Relaxed structures: I41/amd Mg2NF(001) on Pn-3m Cu2O(110)

3 cells of Mg2NF(001) on 2 of Cu2O(110), with [100] along [001]; the film is strained by +2.0% and −3.8% in the plane and +1.0% along its normal. The learned potential PET-MAD placed the film on the substrate, for up to three pairs of terminations. DFT then relaxed up to 6 Å on each side of the interface, with the rest of the substrate held and the rest of the film rigid, and the same atoms of each slab alone.

The interface (64 Cu, 24 F, 48 Mg, 24 N and 32 O atoms), relaxed in r2SCAN+rVV10:
192
Lattice="4.2398 0 0 0 11.9919 0 0 0 56" pbc="T T F"
Cu 1.817 3.002 6.726
Cu 1.817 8.998 6.726
O 2.245 0.005 7.409
O 0.049 3.002 7.379
O 2.245 6.001 7.409
O 0.049 8.998 7.379
Cu 3.363 1.411 7.537
Cu 3.365 4.595 7.542
Cu 3.363 7.407 7.537
Cu 3.365 10.591 7.542
Cu 1.143 0.005 8.855
Cu 1.143 6.001 8.855
Cu 0.923 2.997 9.042
Cu 0.923 8.993 9.042
O 0.05 0.005 10.355
Cu 3.24 1.518 10.399
O 2.153 3.004 10.422
Cu 3.244 4.486 10.393
O 0.05 6.001 10.355
Cu 3.24 7.514 10.399
O 2.153 9 10.422
Cu 3.244 10.482 10.393
Cu 1.06 0 11.877
Cu 1.06 2.998 11.877
Cu 1.06 5.996 11.877
Cu 1.06 8.994 11.877
O 2.12 0 13.376
Cu 3.18 1.499 13.376
O 0 2.998 13.376
Cu 3.18 4.497 13.376
O 2.12 5.996 13.376
Cu 3.18 7.495 13.376
O 0 8.994 13.376
Cu 3.18 10.493 13.376
Cu 1.06 0 14.875
Cu 1.06 2.998 14.875
Cu 1.06 5.996 14.875
Cu 1.06 8.994 14.875
O 0 0 16.374
Cu 3.18 1.499 16.374
O 2.12 2.998 16.374
Cu 3.18 4.497 16.374
O 0 5.996 16.374
Cu 3.18 7.495 16.374
O 2.12 8.994 16.374
Cu 3.18 10.493 16.374
Cu 1.06 0 17.873
Cu 1.06 2.998 17.873
Cu 1.06 5.996 17.873
Cu 1.06 8.994 17.873
O 2.12 0 19.372
Cu 3.18 1.499 19.372
O 0 2.998 19.372
Cu 3.18 4.497 19.372
O 2.12 5.996 19.372
Cu 3.18 7.495 19.372
O 0 8.994 19.372
Cu 3.18 10.493 19.372
Cu 1.06 0 20.871
Cu 1.06 2.998 20.871
Cu 1.06 5.996 20.871
Cu 1.06 8.994 20.871
O 0 0 22.37
Cu 3.18 1.499 22.37
O 2.12 2.998 22.37
Cu 3.18 4.497 22.37
O 0 5.996 22.37
Cu 3.18 7.495 22.37
O 2.12 8.994 22.37
Cu 3.18 10.493 22.37
Cu 1.06 0 23.869
Cu 1.06 2.998 23.869
Cu 1.06 5.996 23.869
Cu 1.06 8.994 23.869
O 2.384 5.99 25.129
Cu 3.339 4.423 25.229
Cu 3.322 7.565 25.222
O 2.008 0.015 25.439
Cu 3.143 1.46 25.412
O 0.07 2.874 25.412
O 0.04 9.122 25.395
Cu 3.124 10.549 25.402
Cu 1.166 5.993 26.49
Cu 0.859 0.03 26.889
Cu 0.99 2.976 27.015
Cu 0.938 9.011 27.003
O 4.105 6.007 27.761
Cu 3.012 4.527 27.938
Cu 2.985 7.458 27.978
Cu 2.886 10.426 28.209
Cu 2.929 1.57 28.348
O 3.92 11.98 28.307
O 1.962 3.148 28.569
O 1.921 8.854 28.561
Cu 0.929 6.217 29.265
Cu 0.77 11.017 29.521
Mg 1.49 4.008 30.394
Mg 1.492 8.443 30.516
F 3.537 4.295 30.847
N 1.419 6.335 31.051
F 3.517 8.377 31.064
N 1.378 10.405 31.244
Mg 1.45 0.487 31.398
Mg 3.515 6.28 31.436
N 1.41 2.425 31.548
Mg 3.496 10.317 31.629
F 3.504 0.382 31.695
Mg 3.543 2.475 31.754
Mg 1.393 6.305 33.233
Mg 1.376 10.259 33.435
Mg 1.403 2.47 33.572
N 3.512 6.326 33.603
F 1.394 0.315 33.698
N 3.498 10.297 33.749
N 3.522 2.392 33.86
F 1.389 8.289 33.864
Mg 3.514 0.355 34.088
F 1.396 4.428 34.093
Mg 3.508 8.298 34.14
Mg 3.517 4.379 34.212
Mg 3.511 2.346 35.918
Mg 3.511 6.343 35.918
Mg 3.511 10.341 35.918
F 1.391 2.346 36.207
F 1.391 6.343 36.207
F 1.391 10.341 36.207
N 3.511 0.347 36.333
N 3.511 4.345 36.333
N 3.511 8.342 36.333
Mg 1.391 0.347 36.683
Mg 1.391 4.345 36.683
Mg 1.391 8.342 36.683
Mg 3.511 0.347 38.45
Mg 3.511 4.345 38.45
Mg 3.511 8.342 38.45
N 1.391 0.347 38.801
N 1.391 4.345 38.801
N 1.391 8.342 38.801
F 3.511 2.346 38.926
F 3.511 6.343 38.926
F 3.511 10.341 38.926
Mg 1.391 2.346 39.215
Mg 1.391 6.343 39.215
Mg 1.391 10.341 39.215
Mg 1.391 0.347 40.963
Mg 1.391 4.345 40.963
Mg 1.391 8.342 40.963
F 3.511 0.347 41.252
F 3.511 4.345 41.252
F 3.511 8.342 41.252
N 1.391 2.346 41.377
N 1.391 6.343 41.377
N 1.391 10.341 41.377
Mg 3.511 2.346 41.728
Mg 3.511 6.343 41.728
Mg 3.511 10.341 41.728
Mg 1.391 2.346 43.495
Mg 1.391 6.343 43.495
Mg 1.391 10.341 43.495
N 3.511 2.346 43.846
N 3.511 6.343 43.846
N 3.511 10.341 43.846
F 1.391 0.347 43.971
F 1.391 4.345 43.971
F 1.391 8.342 43.971
Mg 3.511 0.347 44.26
Mg 3.511 4.345 44.26
Mg 3.511 8.342 44.26
Mg 3.509 2.345 45.985
Mg 3.509 6.343 45.985
Mg 3.509 10.34 45.985
F 1.39 2.345 46.169
F 1.39 6.343 46.169
F 1.39 10.34 46.169
N 3.509 0.347 46.428
N 3.509 4.344 46.428
N 3.509 8.342 46.428
Mg 1.389 0.347 46.763
Mg 1.389 4.344 46.763
Mg 1.389 8.341 46.763
Mg 3.508 0.346 48.607
Mg 3.508 4.343 48.607
Mg 3.508 8.34 48.607
N 1.387 0.347 48.852
N 1.387 4.344 48.852
N 1.387 8.342 48.852
Mg 1.386 2.346 49.31
F 3.509 2.345 49.34
Mg 1.386 6.343 49.31
F 3.509 6.343 49.34
Mg 1.386 10.34 49.31
F 3.509 10.34 49.34

The strained slab of I41/amd Mg2NF(001) alone (24 F, 48 Mg and 24 N atoms), relaxed in r2SCAN+rVV10:
96
Lattice="4.2398 0 0 0 11.9919 0 0 0 32" pbc="T T F"
Mg 1.415 0.35 6.776
F 3.536 0.35 6.763
Mg 1.415 4.347 6.776
F 3.536 4.348 6.763
Mg 1.415 8.345 6.776
F 3.536 8.345 6.763
N 1.415 2.349 7.22
N 1.415 6.346 7.22
N 1.415 10.343 7.22
Mg 3.535 2.349 7.483
Mg 3.535 6.346 7.483
Mg 3.535 10.343 7.483
Mg 1.416 2.349 9.323
Mg 1.416 6.346 9.323
Mg 1.416 10.344 9.323
N 3.536 2.349 9.644
N 3.536 6.346 9.644
N 3.536 10.344 9.644
F 1.416 0.35 9.888
F 1.416 4.348 9.888
F 1.416 8.345 9.888
Mg 3.536 0.35 10.097
Mg 3.536 4.348 10.097
Mg 3.536 8.345 10.097
Mg 3.537 2.349 11.828
Mg 3.537 6.346 11.828
Mg 3.537 10.344 11.828
F 1.417 2.349 12.117
F 1.417 6.346 12.117
F 1.417 10.344 12.117
N 3.537 0.35 12.243
N 3.537 4.348 12.243
N 3.537 8.345 12.243
Mg 1.417 0.35 12.593
Mg 1.417 4.348 12.593
Mg 1.417 8.345 12.593
Mg 3.537 0.35 14.361
Mg 3.537 4.348 14.361
Mg 3.537 8.345 14.361
N 1.417 0.35 14.711
N 1.417 4.348 14.711
N 1.417 8.345 14.711
F 3.537 2.349 14.836
F 3.537 6.346 14.836
F 3.537 10.344 14.836
Mg 1.417 2.349 15.125
Mg 1.417 6.346 15.125
Mg 1.417 10.344 15.125
Mg 1.417 0.35 16.873
Mg 1.417 4.348 16.873
Mg 1.417 8.345 16.873
F 3.537 0.35 17.162
F 3.537 4.348 17.162
F 3.537 8.345 17.162
N 1.417 2.349 17.288
N 1.417 6.346 17.288
N 1.417 10.344 17.288
Mg 3.537 2.349 17.638
Mg 3.537 6.346 17.638
Mg 3.537 10.344 17.638
Mg 1.417 2.349 19.405
Mg 1.417 6.346 19.405
Mg 1.417 10.344 19.405
N 3.537 2.349 19.756
N 3.537 6.346 19.756
N 3.537 10.344 19.756
F 1.417 0.35 19.881
F 1.417 4.348 19.881
F 1.417 8.345 19.881
Mg 3.537 0.35 20.17
Mg 3.537 4.348 20.17
Mg 3.537 8.345 20.17
Mg 3.535 2.348 21.895
Mg 3.535 6.346 21.895
Mg 3.535 10.343 21.895
F 1.416 2.348 22.079
F 1.416 6.346 22.079
F 1.416 10.343 22.079
N 3.535 0.35 22.338
N 3.535 4.347 22.338
N 3.535 8.345 22.338
Mg 1.415 0.35 22.674
Mg 1.415 4.347 22.674
Mg 1.415 8.344 22.674
Mg 3.534 0.349 24.517
Mg 3.534 4.346 24.517
Mg 3.534 8.343 24.517
N 1.413 0.35 24.762
N 1.413 4.347 24.762
N 1.413 8.345 24.762
Mg 1.412 2.349 25.22
F 3.535 2.348 25.25
Mg 1.412 6.346 25.22
F 3.535 6.346 25.25
Mg 1.412 10.343 25.22
F 3.535 10.343 25.25
